Relaxed surfaces of CaVO3 (Pnma)

Miller indices refer to the conventional cell with roughly a = 5.4 Å, b = 7.6 Å, c = 5.3 Å. A slab's termination, or an adsorbate's site, needn't be the most stable one. Unless it was free, the lattice is the bulk crystal's, which may come from another functional.

A (100) slab (16 Ca, 48 O and 16 V atoms), relaxed in r2SCAN+U:
80
Lattice="5.2959 7.6687 0 -5.2959 7.6687 0 0 0 25.288" pbc="T T F"
O 1.266 4.004 6.364
O 1.073 7.516 6.422
O -4.075 7.653 6.393
O 1.294 11.436 6.355
O 3.123 5.956 7.123
Ca 0.115 1.915 7.263
O -2.374 5.74 7.303
V 2.398 7.547 7.441
Ca 0.148 9.626 7.376
V 2.511 3.892 7.504
Ca -0.079 5.714 7.522
V -2.786 7.661 7.52
O 2.606 9.357 7.475
V 2.558 11.627 7.464
Ca 0.087 13.449 7.484
O -2.906 9.658 7.701
O -1.024 7.83 8.236
O -0.997 11.444 8.199
O -1.02 3.631 8.254
O 4.382 7.82 8.467
O 1.576 4.228 9.035
O 1.616 7.307 8.967
O 1.608 11.699 9.017
O -3.688 7.363 9.075
O 0.212 9.619 9.946
Ca 2.635 9.577 9.904
V -0.043 3.904 10.043
O -0.487 5.678 9.954
V -0.1 7.65 10.024
V 5.187 7.67 10.031
Ca -2.734 9.596 10.006
V -0.06 11.562 10.021
O -0.37 13.365 9.976
O 0.219 2.006 10.065
Ca -2.79 5.725 10.378
Ca 2.587 5.753 10.462
O -1.638 11.292 11.137
O -1.653 3.589 11.209
O -1.683 7.898 11.21
O 3.663 7.885 11.171
O 0.969 7.416 11.596
O -4.316 7.463 11.628
O 1.009 11.716 11.63
O 1.006 4.108 11.665
Ca -0.079 1.926 12.42
Ca -0.096 9.593 12.387
O -2.405 5.738 12.727
V -2.728 7.67 12.735
V 2.553 11.449 12.749
V 2.611 3.79 12.798
O 2.921 5.704 12.847
Ca -0.091 5.781 12.811
V 2.561 7.69 12.778
O 2.186 9.578 12.817
O -3.045 9.675 12.775
Ca 0.043 13.407 12.95
O -1.097 3.38 13.819
O -1.065 8.075 13.783
O -1.035 11.279 13.805
O 4.273 7.965 13.851
O -3.598 7.54 14.321
O 1.652 11.689 14.391
O 1.637 3.919 14.584
O 1.621 7.477 14.55
O -0.291 5.711 15.103
Ca 2.651 9.6 15.233
V -0.16 3.82 15.321
V -0.135 7.699 15.302
Ca -2.603 9.545 15.276
O 0.016 13.574 15.35
Ca 2.822 5.714 15.415
V 5.09 7.76 15.363
V -0.101 11.353 15.387
Ca -2.567 5.776 15.486
O 0.372 9.623 15.559
O 0.437 1.713 15.675
O -1.429 3.694 16.437
O -1.426 7.718 16.419
O 3.764 7.752 16.385
O -1.395 11.518 16.441

A (100) slab with H2O added as an adsorbate (16 Ca, 2 H, 49 O and 16 V atoms), relaxed in r2SCAN+U with the first 24 atoms held:
83
Lattice="5.2959 7.6687 0 -5.2959 7.6687 0 0 0 25.288" pbc="T T F"
O 1.266 4.004 6.364
O 1.073 7.516 6.422
O -4.075 7.653 6.393
O 1.294 11.436 6.355
O 3.123 5.956 7.123
Ca 0.115 1.915 7.263
O -2.374 5.74 7.303
V 2.398 7.547 7.441
Ca 0.148 9.626 7.376
V 2.511 3.892 7.504
Ca -0.079 5.714 7.522
V -2.786 7.661 7.52
O 2.606 9.357 7.475
V 2.558 11.627 7.464
Ca 0.087 13.449 7.484
O -2.906 9.658 7.701
O -1.024 7.83 8.236
O -0.997 11.444 8.199
O -1.02 3.631 8.254
O 4.382 7.82 8.467
O 1.576 4.228 9.035
O 1.616 7.307 8.967
O 1.608 11.699 9.017
O -3.688 7.363 9.075
Ca 2.654 9.591 9.884
V -0.057 3.884 10.049
O -0.476 5.698 9.961
V -0.087 7.642 10.032
V 5.189 7.666 10.017
Ca -2.755 9.589 10.022
O 0.236 9.605 9.954
V -0.075 11.554 10.025
O -0.373 13.371 9.968
O 0.21 1.996 10.06
Ca -2.78 5.713 10.349
Ca 2.595 5.757 10.451
O -1.66 3.583 11.166
O 3.67 7.883 11.163
O -1.627 11.281 11.161
O -1.628 7.94 11.275
O 0.996 4.097 11.64
O -4.294 7.457 11.572
O 0.984 11.708 11.634
O 0.996 7.426 11.667
Ca -0.063 9.583 12.379
Ca -0.145 1.889 12.489
V 2.53 3.82 12.75
O -2.393 5.753 12.662
V -2.793 7.734 12.702
V 2.544 11.531 12.738
Ca -0.107 5.724 12.812
O 2.9 5.823 12.833
V 2.633 7.71 12.791
O 2.282 9.511 12.81
O -3.153 9.585 12.805
Ca 0.026 13.483 12.95
O -1.069 3.569 13.742
O -1.05 11.196 13.808
O 4.235 7.868 13.862
O -1.179 8.179 14.035
O -3.758 7.406 14.21
O 1.687 11.662 14.289
O 1.594 4.052 14.541
O 1.684 7.578 14.598
O -0.322 5.899 15.152
V -0.004 7.753 15.247
V -0.174 3.857 15.301
Ca -2.848 9.548 15.277
Ca 2.82 9.614 15.258
V -0.238 11.362 15.33
Ca 2.851 5.776 15.401
O -0.032 13.196 15.374
V -0.05 0.077 15.539
O 0.189 1.945 15.467
Ca -2.706 5.762 15.494
O 0.516 9.791 15.595
O -1.571 11.302 16.344
O -1.481 3.869 16.402
O 3.9 7.62 16.514
O -3.671 7.607 16.685
O -0.56 7.827 17.007
H -0.72 6.967 17.412
H -3.824 7.788 17.617

A (100) slab with H2O added as an adsorbate (16 Ca, 2 H, 49 O and 16 V atoms), relaxed in r2SCAN+U with the first 24 atoms held:
83
Lattice="5.2959 7.6687 0 -5.2959 7.6687 0 0 0 25.288" pbc="T T F"
O 1.266 4.004 6.364
O 1.073 7.516 6.422
O -4.075 7.653 6.393
O 1.294 11.436 6.355
O 3.123 5.956 7.123
Ca 0.115 1.915 7.263
O -2.374 5.74 7.303
V 2.398 7.547 7.441
Ca 0.148 9.626 7.376
V 2.511 3.892 7.504
Ca -0.079 5.714 7.522
V -2.786 7.661 7.52
O 2.606 9.357 7.475
V 2.558 11.627 7.464
Ca 0.087 13.449 7.484
O -2.906 9.658 7.701
O -1.024 7.83 8.236
O -0.997 11.444 8.199
O -1.02 3.631 8.254
O 4.382 7.82 8.467
O 1.576 4.228 9.035
O 1.616 7.307 8.967
O 1.608 11.699 9.017
O -3.688 7.363 9.075
O -0.489 5.688 9.944
Ca 2.638 9.596 9.903
V -0.046 3.892 10.036
V -0.101 7.632 10.028
V 5.188 7.672 10.034
Ca -2.747 9.602 10.031
O 0.209 9.615 9.959
V -0.052 11.563 10.027
O -0.366 13.362 9.963
O 0.207 2.003 10.068
Ca -2.798 5.71 10.387
Ca 2.609 5.762 10.425
O 3.65 7.897 11.147
O -1.643 3.589 11.202
O -1.681 7.87 11.213
O -1.626 11.295 11.17
O 1.03 4.13 11.598
O -4.323 7.437 11.608
O 1.001 7.429 11.627
O 1.019 11.719 11.62
Ca -0.064 9.634 12.406
Ca -0.134 1.935 12.48
O -2.398 5.748 12.748
V -2.739 7.712 12.704
O -3.117 9.607 12.711
V 2.527 3.831 12.77
O 2.934 5.808 12.762
V 2.574 7.695 12.777
O 2.265 9.516 12.814
V 2.606 11.5 12.779
Ca -0.072 5.732 12.857
Ca 0.011 13.414 12.968
O -1.093 3.498 13.844
O 4.229 7.896 13.811
O -1.12 8.153 13.807
O -1.081 11.23 13.805
O 1.605 4.04 14.266
O -3.714 7.488 14.339
O 1.608 11.632 14.294
O 1.583 7.516 14.52
O -0.381 5.795 15.091
Ca -2.654 9.556 15.157
Ca 2.676 9.597 15.238
V -0.189 7.734 15.326
V -0.134 11.409 15.347
V -0.136 0.207 15.395
Ca -2.641 5.771 15.432
O -0.049 13.24 15.441
V -0.182 3.932 15.522
Ca 2.732 5.76 15.503
O 0.357 1.917 15.565
O 0.41 9.722 15.653
O -1.571 3.774 16.442
O 3.842 7.69 16.424
O -1.486 7.784 16.413
O -1.678 11.227 16.469
O 1.238 4.502 16.882
H -2.506 11.493 16.933
H 0.815 4.699 17.722

A (100) slab with H2O added as an adsorbate (16 Ca, 2 H, 49 O and 16 V atoms), relaxed in r2SCAN+U with the first 24 atoms held:
83
Lattice="5.2959 7.6687 0 -5.2959 7.6687 0 0 0 25.288" pbc="T T F"
O 1.266 4.004 6.364
O 1.073 7.516 6.422
O -4.075 7.653 6.393
O 1.294 11.436 6.355
O 3.123 5.956 7.123
Ca 0.115 1.915 7.263
O -2.374 5.74 7.303
V 2.398 7.547 7.441
Ca 0.148 9.626 7.376
V 2.511 3.892 7.504
Ca -0.079 5.714 7.522
V -2.786 7.661 7.52
O 2.606 9.357 7.475
V 2.558 11.627 7.464
Ca 0.087 13.449 7.484
O -2.906 9.658 7.701
O -1.024 7.83 8.236
O -0.997 11.444 8.199
O -1.02 3.631 8.254
O 4.382 7.82 8.467
O 1.576 4.228 9.035
O 1.616 7.307 8.967
O 1.608 11.699 9.017
O -3.688 7.363 9.075
O -0.471 5.693 9.948
Ca 2.649 9.589 9.889
V -0.099 7.653 10.024
V 5.183 7.664 10.031
Ca -2.736 9.59 10
O 0.215 9.621 9.962
V -0.056 11.565 10.013
O -0.392 13.362 9.97
O 0.239 2.004 10.059
V -0.053 3.903 10.052
Ca -2.776 5.712 10.37
Ca 2.589 5.738 10.462
O -1.652 3.591 11.145
O -1.689 7.886 11.211
O 3.662 7.934 11.178
O -1.646 11.279 11.153
O -4.334 7.445 11.621
O 0.994 7.414 11.623
O 0.97 11.734 11.637
O 0.988 4.111 11.684
Ca -0.102 1.933 12.403
Ca -0.16 9.644 12.421
O -2.435 5.693 12.718
V -2.756 7.666 12.734
V 2.546 11.432 12.744
V 2.613 3.795 12.798
V 2.478 7.667 12.773
O -3.057 9.67 12.78
O 2.145 9.67 12.816
O 2.903 5.656 12.87
Ca -0.125 5.765 12.858
Ca 0.048 13.372 12.989
O -1.123 3.44 13.815
O -1.084 8.015 13.765
O 4.18 8.034 13.847
O -1.092 11.25 13.893
O -3.644 7.533 14.275
O 1.553 11.74 14.436
O 1.555 7.451 14.515
O 1.547 3.9 14.644
O -0.372 5.682 15.177
Ca 2.53 9.604 15.199
V -0.206 3.826 15.337
V -0.195 7.708 15.327
Ca -2.596 9.577 15.277
Ca 2.781 5.685 15.413
V 4.978 7.795 15.382
O -0.067 13.669 15.385
Ca -2.692 5.812 15.532
V -0.064 11.394 15.491
O 0.282 9.579 15.567
O 0.438 1.662 15.739
O -1.513 7.723 16.416
O 3.626 7.811 16.369
O -1.472 3.584 16.501
O -1.399 11.568 16.517
H 2.442 11.48 17.122
O 1.471 11.812 17.152
H 1.119 11.746 18.043

A (100) slab with H2O added as an adsorbate (16 Ca, 2 H, 49 O and 16 V atoms), relaxed in r2SCAN+U with the first 24 atoms held:
83
Lattice="5.2959 7.6687 0 -5.2959 7.6687 0 0 0 25.288" pbc="T T F"
O 1.266 4.004 6.364
O 1.073 7.516 6.422
O -4.075 7.653 6.393
O 1.294 11.436 6.355
O 3.123 5.956 7.123
Ca 0.115 1.915 7.263
O -2.374 5.74 7.303
V 2.398 7.547 7.441
Ca 0.148 9.626 7.376
V 2.511 3.892 7.504
Ca -0.079 5.714 7.522
V -2.786 7.661 7.52
O 2.606 9.357 7.475
V 2.558 11.627 7.464
Ca 0.087 13.449 7.484
O -2.906 9.658 7.701
O -1.024 7.83 8.236
O -0.997 11.444 8.199
O -1.02 3.631 8.254
O 4.382 7.82 8.467
O 1.576 4.228 9.035
O 1.616 7.307 8.967
O 1.608 11.699 9.017
O -3.688 7.363 9.075
O -0.496 5.69 9.937
O 0.208 9.609 9.947
Ca 2.632 9.59 9.917
V -0.043 3.904 10.022
V -0.094 7.638 10.03
V 5.176 7.672 10.038
Ca -2.757 9.62 10.016
V -0.06 11.557 10.026
O -0.37 13.359 9.978
O 0.204 2.008 10.06
Ca -2.81 5.705 10.379
Ca 2.603 5.767 10.456
O -1.634 3.618 11.19
O -1.684 7.884 11.207
O 3.659 7.902 11.163
O -1.621 11.264 11.183
O 1.041 4.127 11.602
O 0.955 7.405 11.618
O -4.329 7.453 11.643
O 1.018 11.701 11.607
Ca -0.126 1.968 12.429
Ca -0.054 9.629 12.397
V -2.707 7.73 12.662
V 2.537 3.851 12.804
Ca -0.125 5.711 12.809
O -2.449 5.778 12.75
O 3.006 5.752 12.787
V 2.566 7.665 12.801
O -3.132 9.593 12.762
O 2.25 9.562 12.801
V 2.614 11.457 12.759
Ca 0.058 13.36 12.945
O -1.077 3.499 13.823
O -1.122 8.172 13.827
O -1.077 11.197 13.845
O 4.272 7.976 13.874
O 1.603 4.027 14.302
O 1.634 11.633 14.287
O -3.737 7.492 14.492
O 1.626 7.491 14.612
O -0.44 5.808 15.032
Ca -2.641 9.561 15.166
Ca 2.698 9.611 15.215
V -0.08 0.254 15.313
V -0.159 7.729 15.324
V -0.046 11.387 15.329
V -0.19 4.005 15.52
Ca -2.667 5.757 15.459
O 0.031 13.19 15.498
O 0.327 1.909 15.599
Ca 2.759 5.682 15.634
O 0.475 9.721 15.718
O -1.595 3.781 16.418
O -1.663 11.25 16.435
O 4.021 7.614 16.451
O -1.408 7.798 16.465
O 1.089 4.652 16.896
H -1.563 11.139 17.384
H 0.565 5.095 17.57

A (100) slab with H2O added as an adsorbate (16 Ca, 2 H, 49 O and 16 V atoms), relaxed in r2SCAN+U with the first 24 atoms held:
83
Lattice="5.2959 7.6687 0 -5.2959 7.6687 0 0 0 25.288" pbc="T T F"
O 1.266 4.004 6.364
O 1.073 7.516 6.422
O -4.075 7.653 6.393
O 1.294 11.436 6.355
O 3.123 5.956 7.123
Ca 0.115 1.915 7.263
O -2.374 5.74 7.303
V 2.398 7.547 7.441
Ca 0.148 9.626 7.376
V 2.511 3.892 7.504
Ca -0.079 5.714 7.522
V -2.786 7.661 7.52
O 2.606 9.357 7.475
V 2.558 11.627 7.464
Ca 0.087 13.449 7.484
O -2.906 9.658 7.701
O -1.024 7.83 8.236
O -0.997 11.444 8.199
O -1.02 3.631 8.254
O 4.382 7.82 8.467
O 1.576 4.228 9.035
O 1.616 7.307 8.967
O 1.608 11.699 9.017
O -3.688 7.363 9.075
Ca 2.641 9.592 9.884
V -0.06 3.877 10.047
O -0.474 5.7 9.969
V -0.087 7.642 10.033
V 5.192 7.669 10.016
Ca -2.748 9.591 10.021
O 0.224 9.607 9.954
V -0.076 11.554 10.028
O -0.369 13.37 9.974
O 0.216 1.995 10.056
Ca -2.781 5.712 10.344
Ca 2.599 5.756 10.445
O -1.658 3.575 11.159
O 3.666 7.891 11.16
O -1.629 11.278 11.166
O -1.629 7.933 11.287
O 1.003 4.1 11.639
O -4.3 7.467 11.574
O 0.981 11.697 11.635
O 0.993 7.435 11.666
Ca -0.079 9.585 12.394
Ca -0.149 1.887 12.484
O -2.419 5.748 12.651
V -2.795 7.743 12.709
V 2.535 11.531 12.743
V 2.517 3.834 12.753
Ca -0.14 5.731 12.77
O 2.897 5.84 12.829
V 2.64 7.711 12.781
O 2.273 9.504 12.821
O -3.158 9.584 12.815
Ca 0.032 13.482 12.956
O -1.067 3.573 13.725
O -1.055 11.216 13.814
O 4.231 7.868 13.864
O -1.203 8.198 14.066
O -3.779 7.388 14.208
O 1.694 11.652 14.291
O 1.595 4.068 14.542
O 1.686 7.574 14.625
O -0.352 5.892 15.1
V 0.019 7.734 15.248
V -0.183 3.883 15.279
Ca -2.851 9.571 15.258
Ca 2.821 9.618 15.272
V -0.247 11.36 15.345
O 0.183 1.957 15.447
Ca 2.873 5.778 15.42
O -0.006 13.172 15.408
V -0.034 0.103 15.531
Ca -2.721 5.767 15.506
O 0.509 9.796 15.611
O -1.588 11.301 16.349
O -1.477 3.877 16.397
O 3.923 7.616 16.515
O -3.64 7.651 16.672
O -0.408 7.725 17.042
H -0.567 6.84 17.393
H -3.777 7.831 17.606

A (100) slab (16 Ca, 48 O and 16 V atoms), relaxed in r2SCAN+U with the first 24 atoms held:
80
Lattice="5.2959 7.6687 0 -5.2959 7.6687 0 0 0 25.288" pbc="T T F"
O 1.266 4.004 6.364
O 1.073 7.516 6.422
O -4.075 7.653 6.393
O 1.294 11.436 6.355
O 3.123 5.956 7.123
Ca 0.115 1.915 7.263
O -2.374 5.74 7.303
V 2.398 7.547 7.441
Ca 0.148 9.626 7.376
V 2.511 3.892 7.504
Ca -0.079 5.714 7.522
V -2.786 7.661 7.52
O 2.606 9.357 7.475
V 2.558 11.627 7.464
Ca 0.087 13.449 7.484
O -2.906 9.658 7.701
O -1.024 7.83 8.236
O -0.997 11.444 8.199
O -1.02 3.631 8.254
O 4.382 7.82 8.467
O 1.576 4.228 9.035
O 1.616 7.307 8.967
O 1.608 11.699 9.017
O -3.688 7.363 9.075
Ca 2.664 9.601 9.893
O 0.253 9.655 9.938
V -0.058 3.908 10.037
O -0.488 5.658 9.979
V -0.113 7.647 10.023
V 5.182 7.657 10.028
Ca -2.773 9.604 9.993
V -0.072 11.526 10.016
O -0.365 13.362 9.999
O 0.199 1.986 10.056
Ca -2.815 5.716 10.368
Ca 2.6 5.758 10.489
O -1.646 7.922 11.141
O -1.641 3.627 11.205
O 3.674 7.9 11.174
O -1.614 11.235 11.177
O -4.308 7.444 11.636
O 1.01 7.373 11.599
O 1.011 11.715 11.649
O 1.027 4.063 11.657
Ca -0.024 9.568 12.329
Ca -0.143 1.914 12.377
Ca -0.154 5.748 12.722
V -2.686 7.728 12.711
V 2.544 3.8 12.781
O -2.477 5.848 12.756
V 2.6 7.678 12.811
O 2.255 9.575 12.812
V 2.539 11.449 12.773
O 2.988 5.77 12.895
O -3.148 9.47 12.871
Ca 0.054 13.393 12.917
O -1.022 3.467 13.778
O -1.049 8.062 13.758
O -1.042 11.082 13.837
O 4.32 7.942 13.888
O 1.777 11.652 14.359
O 1.671 3.969 14.575
O -3.672 7.45 14.696
O 1.719 7.592 14.691
O -0.253 5.805 15.031
V -0.021 0.242 15.321
V -0.102 3.912 15.279
V -0.084 7.735 15.282
Ca -2.648 9.527 15.265
Ca 2.739 9.667 15.27
O -0.005 13.108 15.319
Ca 2.894 5.775 15.417
V -0.234 11.343 15.353
O 0.326 1.906 15.6
Ca -2.505 5.732 15.59
O 0.505 9.754 15.673
O -1.365 3.819 16.43
O -1.551 11.31 16.384
O 4.169 7.517 16.513
O -1.305 7.789 16.45

A (100) slab with NH3 added as an adsorbate (16 Ca, 3 H, 1 N, 48 O and 16 V atoms), relaxed in r2SCAN+U with the first 24 atoms held:
84
Lattice="5.2959 7.6687 0 -5.2959 7.6687 0 0 0 25.288" pbc="T T F"
O 1.266 4.004 6.364
O 1.073 7.516 6.422
O -4.075 7.653 6.393
O 1.294 11.436 6.355
O 3.123 5.956 7.123
Ca 0.115 1.915 7.263
O -2.374 5.74 7.303
V 2.398 7.547 7.441
Ca 0.148 9.626 7.376
V 2.511 3.892 7.504
Ca -0.079 5.714 7.522
V -2.786 7.661 7.52
O 2.606 9.357 7.475
V 2.558 11.627 7.464
Ca 0.087 13.449 7.484
O -2.906 9.658 7.701
O -1.024 7.83 8.236
O -0.997 11.444 8.199
O -1.02 3.631 8.254
O 4.382 7.82 8.467
O 1.576 4.228 9.035
O 1.616 7.307 8.967
O 1.608 11.699 9.017
O -3.688 7.363 9.075
Ca 2.65 9.602 9.911
O -0.386 13.366 9.95
V -0.06 3.895 10.049
O -0.472 5.704 9.95
V -0.103 7.649 10.014
V 5.18 7.657 10.026
Ca -2.774 9.587 10.025
O 0.229 9.591 9.967
V -0.073 11.563 10.014
O 0.198 2.009 10.069
Ca -2.78 5.72 10.383
Ca 2.595 5.75 10.441
O -1.646 11.277 11.125
O -1.668 3.634 11.172
O -1.682 7.894 11.227
O 3.657 7.91 11.154
O 0.991 4.106 11.634
O -4.33 7.435 11.606
O 0.975 11.726 11.612
O 1.043 7.393 11.661
Ca -0.113 9.609 12.411
Ca -0.161 1.874 12.472
V -2.763 7.681 12.727
O -3.129 9.644 12.731
O 2.197 9.567 12.748
V 2.503 11.467 12.741
V 2.554 3.79 12.759
O 2.881 5.702 12.797
O -2.41 5.752 12.759
V 2.531 7.688 12.791
Ca -0.079 5.705 12.884
Ca -0.033 13.421 12.959
O -1.146 3.461 13.774
O 4.102 7.87 13.807
O -1.144 8.115 13.812
O -1.136 11.222 13.805
O -3.721 7.528 14.295
O 1.589 11.65 14.298
O 1.53 3.994 14.449
O 1.531 7.538 14.477
O -0.315 5.788 15.17
Ca -2.726 9.585 15.174
Ca 2.61 9.592 15.202
V -0.213 3.727 15.328
Ca -2.618 5.731 15.34
Ca 2.736 5.74 15.33
V -0.233 7.686 15.335
O -0.136 13.391 15.295
V -0.255 11.358 15.41
O 0.28 1.887 15.522
V 5.096 7.687 15.504
O 0.349 9.684 15.615
O -1.549 3.777 16.386
O 3.685 7.727 16.406
O -1.549 7.814 16.43
O -1.617 11.453 16.404
H -3.256 7.599 17.335
N -4.281 7.522 17.359
H -4.55 6.689 17.872
H -4.634 8.319 17.879

A (100) slab with NH3 added as an adsorbate (16 Ca, 3 H, 1 N, 48 O and 16 V atoms), relaxed in r2SCAN+U with the first 24 atoms held:
84
Lattice="5.2959 7.6687 0 -5.2959 7.6687 0 0 0 25.288" pbc="T T F"
O 1.266 4.004 6.364
O 1.073 7.516 6.422
O -4.075 7.653 6.393
O 1.294 11.436 6.355
O 3.123 5.956 7.123
Ca 0.115 1.915 7.263
O -2.374 5.74 7.303
V 2.398 7.547 7.441
Ca 0.148 9.626 7.376
V 2.511 3.892 7.504
Ca -0.079 5.714 7.522
V -2.786 7.661 7.52
O 2.606 9.357 7.475
V 2.558 11.627 7.464
Ca 0.087 13.449 7.484
O -2.906 9.658 7.701
O -1.024 7.83 8.236
O -0.997 11.444 8.199
O -1.02 3.631 8.254
O 4.382 7.82 8.467
O 1.576 4.228 9.035
O 1.616 7.307 8.967
O 1.608 11.699 9.017
O -3.688 7.363 9.075
O 0.236 9.614 9.936
Ca 2.658 9.55 9.891
O -0.477 5.691 9.975
V 5.188 7.645 10.037
V -0.089 7.656 10.015
Ca -2.742 9.553 9.961
V -0.032 11.555 10.027
O -0.398 13.368 9.98
O 0.24 1.997 10.06
V -0.055 3.884 10.064
Ca -2.782 5.695 10.378
Ca 2.56 5.778 10.46
O -1.673 11.238 11.116
O -1.648 3.533 11.17
O -1.651 7.94 11.228
O 3.697 7.875 11.254
O 1.015 7.441 11.6
O -4.296 7.477 11.597
O 0.999 4.126 11.695
O 0.934 11.706 11.658
Ca -0.11 1.887 12.411
Ca -0.048 9.565 12.38
O -2.397 5.738 12.669
Ca -0.12 5.876 12.744
V -2.736 7.674 12.729
V -2.602 11.441 12.689
V 2.573 11.458 12.779
O 2.917 5.637 12.878
V 2.583 7.679 12.873
O -3.117 9.719 12.909
O 2.189 9.554 12.97
Ca 0.054 13.447 12.989
O -1.099 8.098 13.822
O -1.017 11.221 13.787
O -1.023 3.394 13.873
O 4.311 8.146 14.098
O -3.661 7.437 14.203
O 1.537 7.266 14.566
O 1.658 11.773 14.684
O 1.437 3.745 15.13
O -0.558 5.692 15.133
V -0.266 4.008 15.285
V -0.111 7.761 15.307
Ca 2.674 9.583 15.3
Ca -2.641 9.443 15.439
V -0.076 11.304 15.35
O -0.183 13.492 15.439
O 0.431 9.54 15.555
Ca -2.853 6.039 15.725
V 4.966 7.557 15.657
Ca 2.688 5.593 15.831
O -1.33 7.684 16.524
O -4.351 8.271 16.495
O -1.328 11.365 16.497
O -1.113 3.359 16.56
O 3.569 7.706 16.584
H 0.248 6.323 17.713
N 1.129 5.826 17.849
H 0.885 4.925 18.249
H 1.638 6.337 18.564

A (100) slab with NH3 added as an adsorbate (16 Ca, 3 H, 1 N, 48 O and 16 V atoms), relaxed in r2SCAN+U with the first 24 atoms held:
84
Lattice="5.2959 7.6687 0 -5.2959 7.6687 0 0 0 25.288" pbc="T T F"
O 1.266 4.004 6.364
O 1.073 7.516 6.422
O -4.075 7.653 6.393
O 1.294 11.436 6.355
O 3.123 5.956 7.123
Ca 0.115 1.915 7.263
O -2.374 5.74 7.303
V 2.398 7.547 7.441
Ca 0.148 9.626 7.376
V 2.511 3.892 7.504
Ca -0.079 5.714 7.522
V -2.786 7.661 7.52
O 2.606 9.357 7.475
V 2.558 11.627 7.464
Ca 0.087 13.449 7.484
O -2.906 9.658 7.701
O -1.024 7.83 8.236
O -0.997 11.444 8.199
O -1.02 3.631 8.254
O 4.382 7.82 8.467
O 1.576 4.228 9.035
O 1.616 7.307 8.967
O 1.608 11.699 9.017
O -3.688 7.363 9.075
O -0.483 5.686 9.941
Ca 2.645 9.6 9.886
V -0.054 3.905 10.037
V -0.101 7.642 10.02
V 5.183 7.678 10.029
Ca -2.734 9.581 10.006
O 0.217 9.61 9.964
V -0.065 11.575 10.021
O -0.389 13.371 9.964
O 0.239 2.004 10.062
Ca -2.794 5.701 10.39
Ca 2.6 5.75 10.455
O -1.646 11.292 11.119
O -1.65 3.591 11.167
O -1.683 7.848 11.212
O 3.662 7.956 11.183
O -4.334 7.433 11.619
O 0.99 7.405 11.627
O 0.966 11.737 11.646
O 0.993 4.123 11.659
Ca -0.111 1.966 12.427
Ca -0.161 9.629 12.377
V -2.764 7.682 12.72
O -3.057 9.641 12.701
V 2.566 3.799 12.777
O -2.458 5.688 12.785
V 2.475 7.681 12.773
O 2.132 9.686 12.837
V 2.578 11.42 12.773
Ca -0.123 5.726 12.881
O 2.927 5.678 12.858
Ca 0.046 13.401 12.98
O -1.126 3.492 13.846
O -1.092 8.046 13.787
O -1.106 11.225 13.836
O 4.177 8.04 13.862
O -3.651 7.558 14.273
O 1.555 3.87 14.465
O 1.552 7.512 14.516
O 1.505 11.717 14.538
O -0.277 5.713 15.201
Ca -2.65 9.528 15.198
Ca 2.526 9.65 15.248
Ca 2.697 5.693 15.336
V -0.199 7.702 15.34
Ca -2.629 5.788 15.434
V 4.953 7.793 15.402
V -0.161 11.34 15.398
O -0.068 13.685 15.402
V -0.171 3.833 15.477
O 0.263 9.599 15.646
O 0.415 1.682 15.783
O -1.553 3.669 16.442
O -1.525 7.714 16.419
O 3.6 7.814 16.385
O -1.474 11.585 16.468
H 2.058 3.948 17.391
N 1.033 4.014 17.388
H 0.677 3.169 17.826
H 0.749 4.787 17.981

A (100) slab with NH3 added as an adsorbate (16 Ca, 3 H, 1 N, 48 O and 16 V atoms), relaxed in r2SCAN+U with the first 24 atoms held:
84
Lattice="5.2959 7.6687 0 -5.2959 7.6687 0 0 0 25.288" pbc="T T F"
O 1.266 4.004 6.364
O 1.073 7.516 6.422
O -4.075 7.653 6.393
O 1.294 11.436 6.355
O 3.123 5.956 7.123
Ca 0.115 1.915 7.263
O -2.374 5.74 7.303
V 2.398 7.547 7.441
Ca 0.148 9.626 7.376
V 2.511 3.892 7.504
Ca -0.079 5.714 7.522
V -2.786 7.661 7.52
O 2.606 9.357 7.475
V 2.558 11.627 7.464
Ca 0.087 13.449 7.484
O -2.906 9.658 7.701
O -1.024 7.83 8.236
O -0.997 11.444 8.199
O -1.02 3.631 8.254
O 4.382 7.82 8.467
O 1.576 4.228 9.035
O 1.616 7.307 8.967
O 1.608 11.699 9.017
O -3.688 7.363 9.075
O 0.194 9.623 9.949
Ca 2.611 9.578 9.912
V -0.051 3.89 10.034
O -0.474 5.668 9.958
V -0.108 7.642 10.02
V 5.179 7.657 10.032
Ca -2.734 9.578 10.021
V -0.074 11.56 10.014
O -0.383 13.366 9.957
O 0.219 2.018 10.075
Ca -2.789 5.724 10.379
Ca 2.585 5.757 10.469
O -1.655 3.59 11.209
O -1.691 7.851 11.191
O 3.655 7.9 11.165
O -1.628 11.286 11.152
O -4.34 7.439 11.611
O 0.958 7.421 11.588
O 0.992 11.74 11.62
O 1.045 4.121 11.692
Ca -0.089 1.926 12.436
Ca -0.131 9.612 12.415
V -2.764 7.689 12.706
O -3.071 9.614 12.706
V 2.526 11.459 12.731
V 2.601 3.792 12.787
O -2.401 5.728 12.752
Ca -0.089 5.82 12.831
V 2.545 7.699 12.754
O 2.153 9.587 12.784
O 2.913 5.761 12.863
Ca 0.021 13.403 12.982
O -1.144 3.375 13.837
O -1.116 8.059 13.785
O -1.154 11.287 13.836
O 4.223 8.004 13.873
O -3.682 7.515 14.277
O 1.562 11.688 14.336
O 1.546 3.86 14.526
O 1.539 7.504 14.505
O -0.275 5.692 15.157
Ca -2.652 9.527 15.213
Ca 2.569 9.6 15.164
V -0.214 3.835 15.335
Ca 2.701 5.714 15.317
Ca -2.597 5.795 15.334
V -0.179 7.759 15.324
V 5.019 7.759 15.396
O -0.059 13.563 15.392
V -0.139 11.436 15.528
O 0.285 9.62 15.565
O 0.415 1.651 15.766
O -1.514 3.655 16.442
O -1.499 7.688 16.41
O 3.663 7.744 16.385
O -1.551 11.508 16.425
N 1.053 11.629 17.377
H 2.081 11.563 17.354
H 0.711 10.85 17.93
H 0.774 12.476 17.864
